Relaxed structures from a DFT study of these cases:
- tetrakis(dimethylamido)hafnium adsorbed on a full inhibitor layer of acetylacetone (enol) (bound by Hacac → C5H7O2* + ½ H2; 2.7 per nm²) on bare Co(0001)
- the reaction Hf(NMe2)4 → C8H23HfN4* + H* (by C-H scission; Hf(NMe2)4 = tetrakis(dimethylamido)hafnium) at a full inhibitor layer of acetylacetone (enol) (bound by Hacac → C5H7O2* + ½ H2; 2.7 per nm²) on bare Co(0001)
- the reaction [C5H7O2]* + Hf(NMe2)4 → NMe2* + [C5H7O2]Hf(NMe2)3* (Hf(NMe2)4 = tetrakis(dimethylamido)hafnium) at a full inhibitor layer of acetylacetone (enol) (bound by Hacac → C5H7O2* + ½ H2; 2.7 per nm²) on bare Co(0001)
- the reaction Hf(NMe2)4 → Hf(NMe2)3* + NMe2* (Hf(NMe2)4 = tetrakis(dimethylamido)hafnium) at a full inhibitor layer of acetylacetone (enol) (bound by Hacac → C5H7O2* + ½ H2; 2.7 per nm²) on bare Co(0001)
- tetrakis(dimethylamido)hafnium adsorbed on a full inhibitor layer of acetylacetone (enol) (bound by Hacac → C5H7O2* + ½ H2; 2.7 per nm²), less one molecule per cell, on bare Co(0001)
- the reaction Hf(NMe2)4 → Hf(NMe2)3* + NMe2* (Hf(NMe2)4 = tetrakis(dimethylamido)hafnium) at a full inhibitor layer of acetylacetone (enol) (bound by Hacac → C5H7O2* + ½ H2; 2.7 per nm²), less one molecule per cell, on bare Co(0001)
- the reaction Hf(NMe2)4 → C8H23HfN4* + H* (by C-H scission; Hf(NMe2)4 = tetrakis(dimethylamido)hafnium) at a full inhibitor layer of acetylacetone (enol) (bound by Hacac → C5H7O2* + ½ H2; 2.7 per nm²), less one molecule per cell, on bare Co(0001)
- the reaction [C5H7O2]* + Hf(NMe2)4 → NMe2* + [C5H7O2]Hf(NMe2)3* (Hf(NMe2)4 = tetrakis(dimethylamido)hafnium) at a full inhibitor layer of acetylacetone (enol) (bound by Hacac → C5H7O2* + ½ H2; 2.7 per nm²), less one molecule per cell, on bare Co(0001)

They can include metastable forms and reference structures, such as a clean host or a free molecule. Learned potentials proposed many of the starting structures, and made any amorphous part.

A slab (C23Co112H45HfN4O6, net moment 200.5 μB), relaxed in r2SCAN+rVV10 with the first 56 atoms held:
191
Lattice="13.0347 0 0 -6.5174 11.2884 0 0 0 27.5" pbc="T T F"
Co 3.724 0.537 6
Co 10.242 0.537 6
Co -0.466 1.344 6
Co 6.052 1.344 6
Co 1.862 2.15 6
Co 8.38 2.15 6
Co 4.19 2.957 6
Co 10.707 2.957 6
Co 0 3.763 6
Co 6.517 3.763 6
Co 2.328 4.569 6
Co 8.845 4.569 6
Co -1.862 5.375 6
Co 4.655 5.375 6
Co 0.465 6.182 6
Co 6.983 6.182 6
Co -3.724 6.988 6
Co 2.793 6.988 6
Co -1.397 7.794 6
Co 5.121 7.794 6
Co 0.931 8.601 6
Co 7.448 8.601 6
Co -3.259 9.407 6
Co 3.259 9.407 6
Co -0.931 10.213 6
Co 5.586 10.213 6
Co -5.121 11.02 6
Co 1.397 11.02 6
Co 5.121 0.269 8.001
Co 11.638 0.269 8.001
Co 0.931 1.075 8.001
Co 7.448 1.075 8.001
Co 3.259 1.881 8.001
Co 9.776 1.881 8.001
Co -0.931 2.688 8.001
Co 5.586 2.688 8.001
Co 1.397 3.494 8.001
Co 7.914 3.494 8.001
Co 3.724 4.3 8.001
Co 10.242 4.3 8.001
Co -0.465 5.107 8.001
Co 6.052 5.107 8.001
Co 1.862 5.913 8.001
Co 8.38 5.913 8.001
Co -2.328 6.719 8.001
Co 4.19 6.719 8.001
Co 0 7.526 8.001
Co 6.517 7.526 8.001
Co -4.19 8.332 8.001
Co 2.328 8.332 8.001
Co -1.862 9.138 8.001
Co 4.655 9.138 8.001
Co 0.466 9.945 8.001
Co 6.983 9.945 8.001
Co -3.724 10.751 8.001
Co 2.793 10.751 8.001
Co 10.261 0.535 10.032
Co -0.487 1.367 10.044
Co 6.044 1.353 10.034
Co 1.895 2.148 10.038
Co 8.388 2.149 10.013
Co 6.518 3.75 10.028
Co -0.01 3.762 10.043
Co 4.657 5.377 10.046
Co 6.992 6.206 10.049
Co -3.717 7.001 10.022
Co -3.259 9.424 10.022
Co -0.918 10.23 10.049
Co -5.119 11.019 10.045
Co 1.397 11.003 10.026
Co 3.746 0.549 10.111
Co 4.211 2.946 10.135
Co 10.701 2.985 10.102
Co 2.346 4.582 10.06
Co 8.866 4.579 10.05
Co -1.864 5.365 10.076
Co 0.49 6.191 10.111
Co 2.8 6.992 10.075
Co -1.371 7.783 10.053
Co 5.124 7.812 10.093
Co 0.942 8.586 10.112
Co 7.432 8.609 10.069
Co 3.279 9.38 10.087
Co 5.601 10.207 10.128
Co 0.869 1.101 11.902
Co 7.477 1.081 11.915
Co 9.735 1.87 11.94
Co 1.358 3.501 11.9
Co 7.944 3.504 11.921
Co 6.104 5.069 11.907
Co -4.168 8.346 11.934
Co -1.887 9.148 11.9
Co 2.778 10.755 11.907
Co 11.594 0.291 12.023
Co 3.732 4.296 12.041
Co -0.486 5.103 11.98
Co 8.392 5.89 11.976
Co -2.389 6.729 11.959
Co 4.256 6.663 12.008
Co 6.589 7.514 12.048
Co 0.468 9.983 12.013
Co -3.724 10.747 12.008
Co 5.203 0.265 12.065
Co 3.129 1.896 12.146
Co -0.977 2.709 12.059
Co 5.699 2.68 12.11
Co 1.948 5.884 12.089
Co -0.126 7.542 12.145
Co 2.374 8.312 12.089
Co 7.085 9.99 12.078
Co 10.257 4.282 12.229
Co 4.625 9.174 12.181
H -3.301 5.716 13.046
O 3.33 0.444 13.635
O 3.762 3.108 13.649
O 0.098 6.107 13.608
O 5.234 7.736 13.629
O 0.679 8.765 13.585
O 5.152 10.51 13.71
H -1.011 2.783 13.909
C 4.622 0.278 13.99
C 5.491 1.435 13.97
H 9.068 1.85 14.049
C 5.03 2.813 14.005
C -1.821 3.583 14.008
C 1.366 5.906 14.027
C 2.269 7.03 14.063
C 6.505 7.851 14.052
C 1.899 8.426 14.052
C 7.111 9.157 14.098
C 6.453 10.418 14.05
H -1.284 4.492 14.295
H 0.176 1.217 14.526
H 6.449 1.278 14.461
H 1.196 3.818 14.521
H 6.917 5.803 14.528
H 3.225 6.829 14.535
H -4.931 9.178 14.541
H -2.06 9.519 14.559
H 2.402 10.411 14.656
C 0.465 0.237 14.914
H 10.469 1.116 14.859
H 5.286 4.738 14.86
C -1.629 10.446 14.943
H 1.55 0.201 14.996
C 9.725 1.919 14.954
C 1.554 4.753 14.964
C 7.053 6.791 14.957
C 2.516 9.386 15.019
N 10.323 3.221 15.05
C 5.597 3.713 15.056
H 6.685 3.656 15.081
H -1.58 6.459 15.13
H 8.121 6.936 15.117
H -0.563 10.29 15.094
H 2.6 4.62 15.231
H -2.859 7.664 15.153
H 3.576 9.183 15.157
H 9.093 1.716 15.825
C -2.17 7.096 15.798
H 0.025 0.126 15.913
H 0.958 4.942 15.866
H 6.544 6.835 15.93
H -2.105 10.67 15.908
H 5.206 3.416 16.039
H 2.003 9.3 15.987
H -1.475 7.818 16.255
Hf 10.441 4.312 16.83
N -2.873 6.323 16.8
H -0.829 2.021 16.924
H 0.795 2.713 16.997
H 7.677 4.431 16.98
H -4.329 7.806 17.202
C -0.178 2.675 17.511
H 7.208 2.853 17.631
N -0.771 3.99 17.65
C -3.6 7.165 17.722
C 7.765 3.775 17.857
H 1.055 4.975 18.074
N 9.157 3.515 18.164
H -2.921 7.835 18.272
H -0.017 2.196 18.489
C 0.033 4.87 18.468
H -0.416 5.865 18.512
H 8.893 6.561 18.453
H 7.25 4.281 18.687
H 8.847 1.721 19.236
C 9.328 2.705 19.346
H 10.389 2.545 19.542
H 0.126 4.491 19.497
H 8.886 3.184 20.232

A slab (C23Co112H45HfN4O6, net moment 200.5 μB), relaxed in r2SCAN+rVV10 with the first 56 atoms held:
191
Lattice="13.0347 0 0 -6.5174 11.2884 0 0 0 27.5" pbc="T T F"
Co 3.724 0.537 6
Co 10.242 0.537 6
Co -0.466 1.344 6
Co 6.052 1.344 6
Co 1.862 2.15 6
Co 8.38 2.15 6
Co 4.19 2.957 6
Co 10.707 2.957 6
Co 0 3.763 6
Co 6.517 3.763 6
Co 2.328 4.569 6
Co 8.845 4.569 6
Co -1.862 5.375 6
Co 4.655 5.375 6
Co 0.465 6.182 6
Co 6.983 6.182 6
Co -3.724 6.988 6
Co 2.793 6.988 6
Co -1.397 7.794 6
Co 5.121 7.794 6
Co 0.931 8.601 6
Co 7.448 8.601 6
Co -3.259 9.407 6
Co 3.259 9.407 6
Co -0.931 10.213 6
Co 5.586 10.213 6
Co -5.121 11.02 6
Co 1.397 11.02 6
Co 5.121 0.269 8.001
Co 11.638 0.269 8.001
Co 0.931 1.075 8.001
Co 7.448 1.075 8.001
Co 3.259 1.881 8.001
Co 9.776 1.881 8.001
Co -0.931 2.688 8.001
Co 5.586 2.688 8.001
Co 1.397 3.494 8.001
Co 7.914 3.494 8.001
Co 3.724 4.3 8.001
Co 10.242 4.3 8.001
Co -0.465 5.107 8.001
Co 6.052 5.107 8.001
Co 1.862 5.913 8.001
Co 8.38 5.913 8.001
Co -2.328 6.719 8.001
Co 4.19 6.719 8.001
Co 0 7.526 8.001
Co 6.517 7.526 8.001
Co -4.19 8.332 8.001
Co 2.328 8.332 8.001
Co -1.862 9.138 8.001
Co 4.655 9.138 8.001
Co 0.466 9.945 8.001
Co 6.983 9.945 8.001
Co -3.724 10.751 8.001
Co 2.793 10.751 8.001
Co -0.467 1.351 10.009
Co 1.897 2.145 10.037
Co 0.001 3.785 10.023
Co 6.517 3.752 10.031
Co 2.351 4.581 10.046
Co 8.873 4.583 10.029
Co 4.655 5.375 10.047
Co 6.979 6.214 10.042
Co -3.715 6.999 10.012
Co -1.361 7.789 10.049
Co -3.255 9.419 10.022
Co 1.401 11.004 10.039
Co 3.744 0.548 10.109
Co 10.242 0.559 10.058
Co 6.054 1.357 10.052
Co 8.412 2.146 10.055
Co 4.22 2.943 10.139
Co 10.691 2.96 10.1
Co -1.846 5.365 10.059
Co 0.492 6.192 10.136
Co 2.795 7.001 10.061
Co 5.128 7.808 10.101
Co 0.943 8.59 10.121
Co 7.425 8.609 10.101
Co 3.27 9.393 10.079
Co -0.915 10.238 10.067
Co 5.594 10.207 10.081
Co -5.116 11.004 10.055
Co 0.882 1.084 11.906
Co 7.511 1.071 11.929
Co -0.888 2.683 11.924
Co 1.37 3.507 11.894
Co 7.918 3.52 11.903
Co 6.084 5.099 11.917
Co 8.373 5.912 11.915
Co -2.384 6.702 11.924
Co -4.173 8.315 11.928
Co -1.887 9.134 11.909
Co 2.839 10.774 11.949
Co 11.62 0.276 11.951
Co 3.73 4.304 12.032
Co -0.502 5.1 12.042
Co 4.23 6.674 11.981
Co 0.491 9.981 12.025
Co -3.73 10.718 11.992
Co 5.203 0.264 12.082
Co 3.136 1.892 12.133
Co 5.71 2.686 12.144
Co 10.236 4.302 12.081
Co 1.947 5.867 12.076
Co 6.552 7.533 12.131
Co 2.387 8.306 12.08
Co 4.673 9.177 12.074
Co 7.005 9.997 12.083
Co 9.768 1.914 12.177
Co -0.134 7.53 12.17
O 3.439 0.425 13.577
O 3.763 3.11 13.625
O 0.708 8.746 13.59
N 10.099 3.177 13.723
O 0.001 6.104 13.676
O 5.37 8.037 13.75
C 4.708 0.299 14.02
C 5.52 1.497 14.042
H -0.877 2.69 13.989
C 5.023 2.859 14.047
C 1.288 5.854 14.002
C 2.243 6.943 14.01
C 1.92 8.351 14.025
H 8.057 3.618 14.059
C 6.661 8.204 14.073
H -4.752 9.603 14.341
C 7.196 9.554 14.315
H 6.483 1.374 14.526
H 7.055 6.122 14.512
H 3.196 6.709 14.479
C 11.261 2.964 14.569
C 8.998 3.521 14.614
H 1.068 3.785 14.551
H -2.025 9.543 14.613
H 2.637 10.267 14.612
H 5.312 4.85 14.767
H 8.407 7.21 14.844
H 1.848 0.556 14.878
C 1.497 4.708 14.949
C 7.321 7.109 14.888
C 2.603 9.245 15.004
C -1.56 10.465 14.977
C 6.591 10.619 14.962
C 5.486 3.824 15.1
H -1.522 3.865 15.149
H 2.554 4.532 15.137
H 9.181 4.481 15.122
H -0.496 10.278 15.103
H 0.336 1.436 15.187
H 3.621 8.895 15.163
H 11.077 2.13 15.269
C 0.886 0.514 15.381
H 8.864 2.745 15.381
H 6.535 3.698 15.359
O 5.332 10.628 15.352
H 8.083 0.439 15.622
H 0.99 4.942 15.895
H 7.01 7.188 15.937
H 4.89 3.654 16.007
H 2.047 9.231 15.953
H -2.001 10.715 15.952
H 1.044 0.457 16.464
C 7.915 0.691 16.67
H 7.507 1.712 16.703
H 4.888 7.365 17.003
H 7.132 0.023 17.06
Hf 4.39 10.922 17.125
H 6.075 8.659 17.22
N 9.133 0.589 17.441
H -1.286 2.352 17.429
C 5.218 8.162 17.688
H 0.397 2.22 17.948
H 2.59 7.701 17.95
N 4.159 9.112 17.958
C -0.636 1.956 18.217
N 12.224 0.523 18.369
H 5.583 7.684 18.609
C 3.012 8.497 18.583
H 8.674 2.221 18.714
C 8.923 1.152 18.769
H 2.23 9.238 18.758
H -0.887 2.49 19.146
H 1.085 0.146 19.224
H 8.092 0.648 19.285
H 9.815 1.042 19.39
C -6.503 11.275 19.427
H 3.275 8.041 19.548
H 6.362 10.203 19.537
H -0.206 0.467 20.391

A slab (C23Co112H45HfN4O6, net moment 200.5 μB), relaxed in r2SCAN+rVV10 with the first 56 atoms held:
191
Lattice="13.0347 0 0 -6.5174 11.2884 0 0 0 27.5" pbc="T T F"
Co 3.724 0.537 6
Co 10.242 0.537 6
Co -0.466 1.344 6
Co 6.052 1.344 6
Co 1.862 2.15 6
Co 8.38 2.15 6
Co 4.19 2.957 6
Co 10.707 2.957 6
Co 0 3.763 6
Co 6.517 3.763 6
Co 2.328 4.569 6
Co 8.845 4.569 6
Co -1.862 5.375 6
Co 4.655 5.375 6
Co 0.465 6.182 6
Co 6.983 6.182 6
Co -3.724 6.988 6
Co 2.793 6.988 6
Co -1.397 7.794 6
Co 5.121 7.794 6
Co 0.931 8.601 6
Co 7.448 8.601 6
Co -3.259 9.407 6
Co 3.259 9.407 6
Co -0.931 10.213 6
Co 5.586 10.213 6
Co -5.121 11.02 6
Co 1.397 11.02 6
Co 5.121 0.269 8.001
Co 11.638 0.269 8.001
Co 0.931 1.075 8.001
Co 7.448 1.075 8.001
Co 3.259 1.881 8.001
Co 9.776 1.881 8.001
Co -0.931 2.688 8.001
Co 5.586 2.688 8.001
Co 1.397 3.494 8.001
Co 7.914 3.494 8.001
Co 3.724 4.3 8.001
Co 10.242 4.3 8.001
Co -0.465 5.107 8.001
Co 6.052 5.107 8.001
Co 1.862 5.913 8.001
Co 8.38 5.913 8.001
Co -2.328 6.719 8.001
Co 4.19 6.719 8.001
Co 0 7.526 8.001
Co 6.517 7.526 8.001
Co -4.19 8.332 8.001
Co 2.328 8.332 8.001
Co -1.862 9.138 8.001
Co 4.655 9.138 8.001
Co 0.466 9.945 8.001
Co 6.983 9.945 8.001
Co -3.724 10.751 8.001
Co 2.793 10.751 8.001
Co -0.468 1.35 10.008
Co 6.053 1.356 10.05
Co 1.896 2.145 10.037
Co -0.001 3.784 10.024
Co 6.516 3.751 10.03
Co 8.871 4.582 10.028
Co 4.654 5.372 10.041
Co 6.976 6.213 10.044
Co -3.717 6.999 10.012
Co -1.363 7.789 10.048
Co -3.256 9.419 10.024
Co 1.4 11.003 10.038
Co 3.743 0.547 10.111
Co 10.241 0.559 10.058
Co 8.412 2.146 10.054
Co 4.218 2.942 10.141
Co 10.69 2.96 10.101
Co 2.348 4.583 10.051
Co -1.85 5.364 10.057
Co 0.488 6.193 10.134
Co 2.792 6.998 10.06
Co 5.128 7.807 10.099
Co 0.94 8.59 10.124
Co 7.425 8.608 10.102
Co 3.271 9.392 10.078
Co -0.915 10.237 10.067
Co 5.596 10.208 10.083
Co -5.117 11.003 10.058
Co 0.88 1.08 11.905
Co 7.512 1.072 11.928
Co -0.89 2.679 11.922
Co 1.369 3.504 11.896
Co 7.915 3.52 11.902
Co 6.08 5.098 11.917
Co 8.37 5.911 11.916
Co -2.386 6.702 11.923
Co -4.174 8.312 11.928
Co -1.888 9.136 11.91
Co 2.837 10.772 11.948
Co 11.617 0.275 11.951
Co 3.727 4.302 12.035
Co -0.507 5.093 12.037
Co 4.225 6.672 11.966
Co 0.489 9.982 12.027
Co -3.732 10.717 11.996
Co 5.203 0.266 12.081
Co 3.133 1.891 12.137
Co 5.71 2.684 12.141
Co 10.235 4.302 12.081
Co 1.938 5.87 12.083
Co 6.546 7.532 12.138
Co 2.391 8.307 12.081
Co 4.671 9.175 12.075
Co 7.004 9.995 12.093
Co 9.767 1.913 12.179
Co -0.134 7.532 12.166
O 3.427 0.427 13.583
O 3.752 3.117 13.634
O 0.702 8.746 13.594
N 10.104 3.178 13.724
O 0.03 6.096 13.661
O 5.386 8.053 13.768
C 4.699 0.303 14.019
C 5.511 1.501 14.039
H -0.871 2.696 13.986
C 5.016 2.864 14.042
C 1.311 5.858 14.016
C 2.254 6.955 14.018
C 1.919 8.361 14.026
H 8.061 3.611 14.063
C 6.674 8.236 14.082
C 7.198 9.591 14.32
H -4.751 9.649 14.351
H 6.474 1.378 14.523
H 7.087 6.158 14.524
H 3.211 6.731 14.483
C 11.267 2.968 14.567
C 9.004 3.524 14.616
H 1.09 3.793 14.573
H -2.031 9.547 14.613
H 2.621 10.285 14.607
H 5.329 4.857 14.751
H 8.439 7.254 14.831
H 1.811 0.626 14.856
C 7.354 7.148 14.891
C 1.514 4.719 14.969
C 2.598 9.263 15
C -1.565 10.469 14.976
C 6.582 10.649 14.969
C 5.493 3.831 15.089
H -1.517 3.868 15.148
H 9.183 4.489 15.116
H -0.5 10.282 15.097
H 2.57 4.547 15.166
H 3.62 8.923 15.156
H 0.295 1.463 15.265
H 11.085 2.133 15.268
H 6.54 3.695 15.345
C 0.872 0.547 15.397
H 8.877 2.754 15.39
O 5.322 10.646 15.355
H 8.07 0.463 15.616
H 0.999 4.957 15.909
H 7.057 7.231 15.944
H 4.898 3.672 15.999
H 2.046 9.245 15.952
H -2.002 10.719 15.953
H 1.08 0.452 16.469
C 7.9 0.707 16.665
H 7.501 1.731 16.707
H 7.109 0.043 17.046
H 4.936 7.386 17.008
Hf 4.379 10.933 17.127
H 6.1 8.7 17.228
N 9.115 0.587 17.439
H -1.374 2.391 17.49
C 5.249 8.188 17.694
H 0.334 2.283 17.934
H 2.629 7.682 17.955
N 4.173 9.12 17.96
C -0.682 1.99 18.238
N 12.216 0.55 18.357
H 5.619 7.717 18.617
C 3.036 8.487 18.586
H 8.667 2.208 18.732
C 8.907 1.136 18.774
H 2.242 9.216 18.758
H 1.113 0.196 19.14
H -0.904 2.493 19.191
H 8.071 0.633 19.283
C 0.053 0.005 19.372
H 9.798 1.012 19.395
H 6.428 10.216 19.459
H 3.306 8.038 19.552
H -0.146 0.453 20.356
